Relaxed structures from a DFT study of the etch step (*Ge)2(*SiH)GeH + H2O2(g) → (*Ge)(*SiH)GeH(OH) + *Ge(OH) (H2O2 breaking the Ge-Ge back bond) on Si0.5Ge0.5(100)-(2×1), with one H on each dimer atom

They can include metastable forms and reference structures, such as a clean host or a free molecule. Learned potentials proposed many of the starting structures, and made any amorphous part.

A slab (Ge28H26O2Si28), relaxed in r2SCAN+rVV10 with the first 32 atoms held:
84
Lattice="11.0667 0 0 0 11.0667 0 0 0 25" pbc="T T F"
H 3.598 0.842 6.015
H 9.121 0.841 6.005
H 4.704 1.916 6.021
H 10.257 1.954 6.036
H 0.807 3.582 6.037
H 6.372 3.599 6.016
H 1.93 4.685 6.029
H 7.483 4.721 6.046
H 9.133 6.326 6.044
H 3.584 6.371 6
H 4.724 7.489 6.036
H 10.237 7.505 6.044
H 0.831 9.102 6.049
H 6.342 9.119 6.042
H 1.928 10.234 6.016
H 7.467 10.225 6.018
Ge 2.767 0 6.959
Ge 8.3 0 6.959
Si 0 2.767 6.959
Ge 5.533 2.767 6.959
Ge 2.767 5.533 6.959
Si 8.3 5.533 6.959
Si 0 8.3 6.959
Si 5.533 8.3 6.959
Si 1.383 1.383 8.343
Ge 6.917 1.383 8.343
Si 4.15 4.15 8.343
Ge 9.683 4.15 8.343
Si 1.383 6.917 8.343
Si 6.917 6.917 8.343
Ge 4.15 9.683 8.343
Ge 9.683 9.683 8.343
Si 2.724 2.807 9.674
Si 0.05 5.513 9.704
Ge 5.533 5.534 9.719
Ge 2.752 8.279 9.742
Si 8.259 8.303 9.688
Si 5.551 11.047 9.715
Ge 11.065 0.045 9.76
Ge 8.334 2.738 9.786
Ge 4.117 1.383 10.983
Ge 9.667 6.903 10.988
Si 1.365 4.126 11.135
Si 6.934 4.163 11.056
Si 1.393 9.7 11.058
Si 9.714 1.394 11.23
Ge 4.163 6.921 11.219
Ge 6.911 9.67 11.17
Ge 5.531 2.78 12.359
Si 8.282 5.54 12.353
Ge 11.043 8.334 12.371
Si 2.768 11.056 12.355
Si 0.035 2.759 12.579
Ge 2.727 5.495 12.61
Si 5.54 8.308 12.637
Ge 8.343 11.057 12.645
Si 1.455 1.281 13.822
Ge 9.63 4.23 13.849
Si 6.986 6.834 13.835
Si 4.079 9.77 13.835
Ge 6.831 1.449 13.924
Ge 4.224 4.082 13.941
Ge 1.288 6.99 13.92
Si 9.782 9.618 13.936
Si 4.983 0.47 15.088
Ge 3.249 2.189 15.139
Si 6.063 5.079 15.109
Si 10.534 6.037 15.126
Ge 8.809 7.763 15.101
Ge 2.265 8.877 15.125
Si 0.514 10.595 15.091
Ge 7.774 3.329 15.165
O 8.32 11.056 16.449
H 5.338 0.062 16.488
H 5.714 5.499 16.498
H 10.866 5.647 16.528
H 0.192 11.008 16.485
H 7.384 0.158 16.641
H 2.834 2.522 16.58
H 8.175 2.995 16.608
H 8.364 8.067 16.551
H 2.674 8.526 16.564
H 8.79 9.555 17.485
O 8.766 10.5 17.712

A slab (Ge28H26O2Si28), relaxed in r2SCAN+rVV10 with the first 32 atoms held:
84
Lattice="11.0667 0 0 0 11.0667 0 0 0 25" pbc="T T F"
H 3.598 0.842 6.015
H 9.121 0.841 6.005
H 4.704 1.916 6.021
H 10.257 1.954 6.036
H 0.807 3.582 6.037
H 6.372 3.599 6.016
H 1.93 4.685 6.029
H 7.483 4.721 6.046
H 9.133 6.326 6.044
H 3.584 6.371 6
H 4.724 7.489 6.036
H 10.237 7.505 6.044
H 0.831 9.102 6.049
H 6.342 9.119 6.042
H 1.928 10.234 6.016
H 7.467 10.225 6.018
Ge 2.767 0 6.959
Ge 8.3 0 6.959
Si 0 2.767 6.959
Ge 5.533 2.767 6.959
Ge 2.767 5.533 6.959
Si 8.3 5.533 6.959
Si 0 8.3 6.959
Si 5.533 8.3 6.959
Si 1.383 1.383 8.343
Ge 6.917 1.383 8.343
Si 4.15 4.15 8.343
Ge 9.683 4.15 8.343
Si 1.383 6.917 8.343
Si 6.917 6.917 8.343
Ge 4.15 9.683 8.343
Ge 9.683 9.683 8.343
Si 2.724 2.807 9.674
Si 0.05 5.513 9.703
Ge 5.533 5.534 9.72
Ge 2.753 8.279 9.742
Si 8.259 8.304 9.688
Si 5.551 11.047 9.715
Ge 11.065 0.045 9.76
Ge 8.334 2.739 9.787
Ge 4.116 1.383 10.983
Ge 9.667 6.903 10.986
Si 1.367 4.127 11.134
Si 6.933 4.163 11.057
Si 1.393 9.7 11.058
Si 9.715 1.395 11.231
Ge 4.163 6.92 11.22
Ge 6.911 9.67 11.171
Ge 5.535 2.774 12.36
Si 8.28 5.544 12.352
Ge 11.044 8.332 12.369
Si 2.768 11.056 12.355
Si 0.039 2.758 12.579
Ge 2.726 5.494 12.611
Si 5.541 8.308 12.637
Ge 8.348 11.054 12.646
Si 1.456 1.279 13.825
Ge 9.639 4.241 13.843
Si 6.995 6.843 13.839
Si 4.08 9.771 13.833
Ge 6.83 1.437 13.93
Ge 4.224 4.078 13.938
Ge 1.286 6.99 13.922
Si 9.784 9.61 13.937
Si 4.984 0.465 15.096
Ge 3.252 2.187 15.141
Ge 7.767 3.339 15.133
Si 6.057 5.089 15.102
Si 10.528 6.048 15.131
Ge 8.802 7.775 15.128
Ge 2.267 8.876 15.124
Si 0.512 10.591 15.092
H 5.336 0.048 16.493
O 8.364 0 16.482
H 5.721 5.491 16.5
H 10.867 5.641 16.527
H 0.188 11.005 16.485
H 2.839 2.525 16.582
H 8.17 3.049 16.599
H 8.37 8.111 16.562
H 2.68 8.526 16.563
H 7.452 10.803 16.68
H 8.659 1.561 17.492
O 8.747 0.623 17.733

A slab (Ge28H26O2Si28), relaxed in r2SCAN+rVV10 with the first 32 atoms held:
84
Lattice="11.0667 0 0 0 11.0667 0 0 0 25" pbc="T T F"
H 3.598 0.842 6.015
H 9.121 0.841 6.005
H 4.704 1.916 6.021
H 10.257 1.954 6.036
H 0.807 3.582 6.037
H 6.372 3.599 6.016
H 1.93 4.685 6.029
H 7.483 4.721 6.046
H 9.133 6.326 6.044
H 3.584 6.371 6
H 4.724 7.489 6.036
H 10.237 7.505 6.044
H 0.831 9.102 6.049
H 6.342 9.119 6.042
H 1.928 10.234 6.016
H 7.467 10.225 6.018
Ge 2.767 0 6.959
Ge 8.3 0 6.959
Si 0 2.767 6.959
Ge 5.533 2.767 6.959
Ge 2.767 5.533 6.959
Si 8.3 5.533 6.959
Si 0 8.3 6.959
Si 5.533 8.3 6.959
Si 1.383 1.383 8.343
Ge 6.917 1.383 8.343
Si 4.15 4.15 8.343
Ge 9.683 4.15 8.343
Si 1.383 6.917 8.343
Si 6.917 6.917 8.343
Ge 4.15 9.683 8.343
Ge 9.683 9.683 8.343
Si 2.722 2.803 9.673
Si 0.048 5.508 9.701
Ge 5.535 5.533 9.719
Ge 2.754 8.279 9.74
Si 8.26 8.307 9.686
Si 5.551 11.05 9.714
Ge 11.063 0.047 9.764
Ge 8.334 2.74 9.79
Ge 4.117 1.384 10.985
Ge 9.663 6.898 10.981
Si 1.351 4.109 11.133
Si 6.931 4.163 11.061
Si 1.398 9.703 11.056
Si 9.713 1.397 11.239
Ge 4.165 6.92 11.216
Ge 6.926 9.687 11.168
Ge 5.537 2.769 12.365
Si 8.276 5.549 12.356
Ge 11.057 8.317 12.355
Si 2.771 11.056 12.36
Si 0.024 2.752 12.608
Ge 2.719 5.474 12.582
Si 5.554 8.323 12.612
Ge 8.35 0.007 12.669
Si 1.464 1.269 13.849
Si 6.984 6.864 13.825
Si 4.109 9.775 13.817
Ge 4.205 4.078 13.921
Ge 9.604 4.238 13.869
Ge 1.291 6.957 13.896
Si 9.806 9.6 13.917
Ge 6.825 1.459 13.961
Si 4.998 0.452 15.118
Ge 3.267 2.18 15.148
Si 6.005 5.136 15.079
Si 10.528 6.049 15.126
Ge 8.804 7.781 15.112
Ge 2.326 8.81 15.076
Si 0.586 10.511 15.074
Ge 7.701 3.394 15.171
O 9.662 1.319 15.846
H 5.339 0.031 16.508
H 9.952 1.936 16.536
H 5.644 5.562 16.464
H 10.874 5.662 16.526
H 8.389 8.162 16.546
H 2.725 8.462 16.52
H 0.349 10.745 16.533
O 8.79 0.444 16.597
H 2.843 2.533 16.584
H 8.026 3.176 16.659
H 9.381 10.751 16.742

A slab (Ge28H26O2Si28), relaxed in r2SCAN+rVV10 with the first 32 atoms held:
84
Lattice="11.0667 0 0 0 11.0667 0 0 0 25" pbc="T T F"
H 3.598 0.842 6.015
H 9.121 0.841 6.005
H 4.704 1.916 6.021
H 10.257 1.954 6.036
H 0.807 3.582 6.037
H 6.372 3.599 6.016
H 1.93 4.685 6.029
H 7.483 4.721 6.046
H 9.133 6.326 6.044
H 3.584 6.371 6
H 4.724 7.489 6.036
H 10.237 7.505 6.044
H 0.831 9.102 6.049
H 6.342 9.119 6.042
H 1.928 10.234 6.016
H 7.467 10.225 6.018
Ge 2.767 0 6.959
Ge 8.3 0 6.959
Si 0 2.767 6.959
Ge 5.533 2.767 6.959
Ge 2.767 5.533 6.959
Si 8.3 5.533 6.959
Si 0 8.3 6.959
Si 5.533 8.3 6.959
Si 1.383 1.383 8.343
Ge 6.917 1.383 8.343
Si 4.15 4.15 8.343
Ge 9.683 4.15 8.343
Si 1.383 6.917 8.343
Si 6.917 6.917 8.343
Ge 4.15 9.683 8.343
Ge 9.683 9.683 8.343
Si 2.725 2.806 9.674
Si 0.05 5.513 9.702
Ge 5.534 5.534 9.72
Ge 2.754 8.278 9.741
Si 8.258 8.304 9.688
Si 5.55 11.047 9.715
Ge 11.064 0.045 9.76
Ge 8.333 2.739 9.787
Ge 4.12 1.386 10.986
Ge 9.666 6.901 10.985
Si 1.367 4.127 11.133
Si 6.932 4.161 11.058
Si 1.396 9.702 11.055
Si 9.712 1.393 11.231
Ge 4.164 6.92 11.22
Ge 6.908 9.67 11.171
Ge 5.542 2.77 12.367
Si 8.281 5.541 12.351
Ge 11.05 8.329 12.363
Si 2.771 11.056 12.354
Si 0.034 2.761 12.576
Ge 2.732 5.49 12.611
Si 5.537 8.31 12.639
Ge 8.335 11.063 12.648
Si 1.463 1.29 13.817
Ge 9.627 4.23 13.846
Si 6.984 6.833 13.834
Si 4.086 9.783 13.84
Ge 4.226 4.072 13.941
Ge 1.288 6.984 13.918
Si 9.777 9.609 13.92
Ge 6.825 1.438 13.95
Si 4.996 0.456 15.128
Ge 3.26 2.176 15.146
Si 6.061 5.078 15.108
Si 10.533 6.035 15.123
Ge 8.809 7.762 15.098
Ge 2.276 8.866 15.119
Si 0.525 10.583 15.059
Ge 7.772 3.328 15.165
H 5.337 0.039 16.517
O 8.268 0.045 16.477
H 5.717 5.5 16.499
H 10.865 5.647 16.525
H 0.188 11 16.46
H 9.189 0.298 16.643
H 2.819 2.527 16.575
H 8.185 3.02 16.612
H 8.381 8.072 16.551
H 2.664 8.531 16.568
H 7.975 9.545 17.48
O 7.926 10.481 17.736

A slab (Ge28H26O2Si28), relaxed in r2SCAN+rVV10 with the first 32 atoms held:
84
Lattice="11.0667 0 0 0 11.0667 0 0 0 25" pbc="T T F"
H 3.598 0.842 6.015
H 9.121 0.841 6.005
H 4.704 1.916 6.021
H 10.257 1.954 6.036
H 0.807 3.582 6.037
H 6.372 3.599 6.016
H 1.93 4.685 6.029
H 7.483 4.721 6.046
H 9.133 6.326 6.044
H 3.584 6.371 6
H 4.724 7.489 6.036
H 10.237 7.505 6.044
H 0.831 9.102 6.049
H 6.342 9.119 6.042
H 1.928 10.234 6.016
H 7.467 10.225 6.018
Ge 2.767 0 6.959
Ge 8.3 0 6.959
Si 0 2.767 6.959
Ge 5.533 2.767 6.959
Ge 2.767 5.533 6.959
Si 8.3 5.533 6.959
Si 0 8.3 6.959
Si 5.533 8.3 6.959
Si 1.383 1.383 8.343
Ge 6.917 1.383 8.343
Si 4.15 4.15 8.343
Ge 9.683 4.15 8.343
Si 1.383 6.917 8.343
Si 6.917 6.917 8.343
Ge 4.15 9.683 8.343
Ge 9.683 9.683 8.343
Si 5.534 0.003 9.701
Si 2.729 2.804 9.713
Si 0.049 5.505 9.713
Ge 5.536 5.532 9.725
Ge 2.753 8.282 9.737
Si 8.277 8.26 9.659
Ge 11.06 0.064 9.756
Ge 8.331 2.751 9.787
Ge 9.672 6.886 11.012
Ge 6.875 9.607 11.042
Si 1.408 9.731 11.036
Ge 4.181 1.429 11.054
Si 6.959 4.189 11.075
Si 9.695 1.402 11.232
Si 1.318 4.109 11.181
Ge 4.147 6.907 11.214
Ge 0.019 8.334 12.333
Si 2.756 0.036 12.353
Si 8.258 5.566 12.418
Ge 5.674 2.798 12.478
Ge 8.332 10.919 12.456
Ge 2.733 5.464 12.614
Si 5.504 8.358 12.579
Si 11.013 2.77 12.679
Si 1.453 1.316 13.849
Si 6.957 6.963 13.808
Si 9.797 9.632 13.842
Si 4.045 9.792 13.812
Ge 6.886 1.139 13.882
Ge 1.322 7.009 13.891
Ge 4.258 4.087 13.972
Ge 9.539 4.294 14.018
O 8.302 1.495 14.939
Si 4.972 0.415 15.129
Si 10.559 6.155 15.111
Ge 8.804 7.865 15.087
Ge 2.25 8.892 15.107
Si 0.491 10.606 15.055
Ge 3.283 2.183 15.166
Si 5.828 5.431 15.177
H 8.021 1.778 15.834
Ge 7.832 4.317 15.896
H 5.236 6.086 16.383
H 0.115 10.983 16.449
H 10.914 5.819 16.522
H 8.382 8.26 16.511
H 2.668 8.544 16.546
H 5.332 11.034 16.505
H 2.869 2.516 16.608
O 7.397 2.87 16.938
H 8.482 5.235 16.963
H 7.813 2.949 17.801

A slab (Ge28H26O2Si28), relaxed in r2SCAN+rVV10 with the first 32 atoms held:
84
Lattice="11.0667 0 0 0 11.0667 0 0 0 25" pbc="T T F"
H 3.598 0.842 6.015
H 9.121 0.841 6.005
H 4.704 1.916 6.021
H 10.257 1.954 6.036
H 0.807 3.582 6.037
H 6.372 3.599 6.016
H 1.93 4.685 6.029
H 7.483 4.721 6.046
H 9.133 6.326 6.044
H 3.584 6.371 6
H 4.724 7.489 6.036
H 10.237 7.505 6.044
H 0.831 9.102 6.049
H 6.342 9.119 6.042
H 1.928 10.234 6.016
H 7.467 10.225 6.018
Ge 2.767 0 6.959
Ge 8.3 0 6.959
Si 0 2.767 6.959
Ge 5.533 2.767 6.959
Ge 2.767 5.533 6.959
Si 8.3 5.533 6.959
Si 0 8.3 6.959
Si 5.533 8.3 6.959
Si 1.383 1.383 8.343
Ge 6.917 1.383 8.343
Si 4.15 4.15 8.343
Ge 9.683 4.15 8.343
Si 1.383 6.917 8.343
Si 6.917 6.917 8.343
Ge 4.15 9.683 8.343
Ge 9.683 9.683 8.343
Si 2.767 2.789 9.645
Si 0.029 5.526 9.689
Ge 5.534 5.531 9.725
Ge 2.751 8.28 9.737
Si 8.257 8.299 9.724
Si 5.558 11.047 9.723
Ge 11.047 0.051 9.759
Ge 8.325 2.741 9.788
Ge 4.135 1.38 11.006
Si 1.422 4.151 11.017
Ge 9.627 6.847 11.047
Si 1.373 9.695 11.039
Si 6.911 4.141 11.072
Si 9.712 1.419 11.237
Ge 4.176 6.936 11.215
Ge 6.925 9.715 11.217
Si 2.764 11.031 12.333
Si 0.166 2.776 12.425
Ge 5.516 2.797 12.421
Ge 11.005 8.346 12.356
Si 8.251 5.432 12.451
Ge 2.675 5.529 12.549
Si 5.557 8.306 12.647
Ge 8.329 0.087 12.74
Si 1.44 1.272 13.76
Ge 9.89 4.194 13.796
Si 4.054 9.743 13.816
Ge 4.096 4.107 13.904
Si 6.973 6.808 13.876
Ge 1.262 7.019 13.896
Si 9.751 9.614 13.939
Ge 6.761 1.525 14.093
O 9.478 2.746 14.799
Si 4.897 0.429 15.094
Ge 3.182 2.175 15.115
Ge 8.796 7.756 15.142
Ge 2.241 8.884 15.11
Si 0.493 10.609 15.054
Si 5.724 5.299 15.184
Si 10.557 6.058 15.152
H 9.265 2.996 15.723
Ge 6.753 3.254 15.924
H 5.132 5.953 16.39
H 0.181 11.053 16.445
H 5.203 0.025 16.499
H 2.73 2.526 16.542
H 10.94 5.655 16.535
H 2.643 8.523 16.549
H 8.383 8.115 16.578
O 8.247 3.579 16.936
H 5.787 2.684 16.995
H 8.183 3.132 17.785

A slab (Ge28H26O2Si28), relaxed in r2SCAN+rVV10 with the first 32 atoms held:
84
Lattice="11.0667 0 0 0 11.0667 0 0 0 25" pbc="T T F"
H 3.598 0.842 6.015
H 9.121 0.841 6.005
H 4.704 1.916 6.021
H 10.257 1.954 6.036
H 0.807 3.582 6.037
H 6.372 3.599 6.016
H 1.93 4.685 6.029
H 7.483 4.721 6.046
H 9.133 6.326 6.044
H 3.584 6.371 6
H 4.724 7.489 6.036
H 10.237 7.505 6.044
H 0.831 9.102 6.049
H 6.342 9.119 6.042
H 1.928 10.234 6.016
H 7.467 10.225 6.018
Ge 2.767 0 6.959
Ge 8.3 0 6.959
Si 0 2.767 6.959
Ge 5.533 2.767 6.959
Ge 2.767 5.533 6.959
Si 8.3 5.533 6.959
Si 0 8.3 6.959
Si 5.533 8.3 6.959
Si 1.383 1.383 8.343
Ge 6.917 1.383 8.343
Si 4.15 4.15 8.343
Ge 9.683 4.15 8.343
Si 1.383 6.917 8.343
Si 6.917 6.917 8.343
Ge 4.15 9.683 8.343
Ge 9.683 9.683 8.343
Si 2.764 2.79 9.65
Si 0.034 5.524 9.693
Ge 5.535 5.53 9.724
Ge 2.754 8.277 9.737
Si 8.259 8.299 9.72
Si 5.553 11.05 9.723
Ge 11.048 0.052 9.757
Ge 8.323 2.744 9.786
Ge 4.135 1.385 11.01
Si 1.423 4.152 11.035
Ge 9.633 6.852 11.041
Si 1.375 9.697 11.032
Si 6.909 4.138 11.073
Si 9.704 1.416 11.234
Ge 4.176 6.93 11.216
Ge 6.912 9.7 11.209
Si 2.761 11.033 12.329
Si 0.153 2.771 12.438
Ge 5.519 2.796 12.428
Si 8.241 5.451 12.437
Ge 11.015 8.347 12.35
Ge 2.698 5.518 12.57
Ge 8.314 0.07 12.724
Si 5.553 8.296 12.652
Si 1.448 1.275 13.768
Ge 9.904 4.267 13.775
Si 4.053 9.743 13.809
Ge 4.133 4.109 13.938
Si 6.975 6.806 13.888
Ge 1.289 7.036 13.89
Si 9.757 9.618 13.927
Ge 6.745 1.508 14.095
H 9.306 2.181 14.717
Si 4.893 0.413 15.097
Ge 3.193 2.172 15.123
O 9.465 3.063 15.076
Si 10.578 6.105 15.136
Ge 8.798 7.774 15.136
Ge 2.253 8.892 15.113
Si 0.499 10.606 15.056
Si 5.804 5.254 15.216
Ge 6.774 3.172 16.014
H 5.199 5.918 16.41
H 0.17 11.052 16.441
H 2.731 2.508 16.547
H 10.931 5.637 16.506
H 5.208 11.064 16.494
H 8.395 8.133 16.572
H 2.648 8.531 16.552
H 5.569 2.651 16.838
H 8.865 3.251 16.842
O 8.008 3.197 17.288
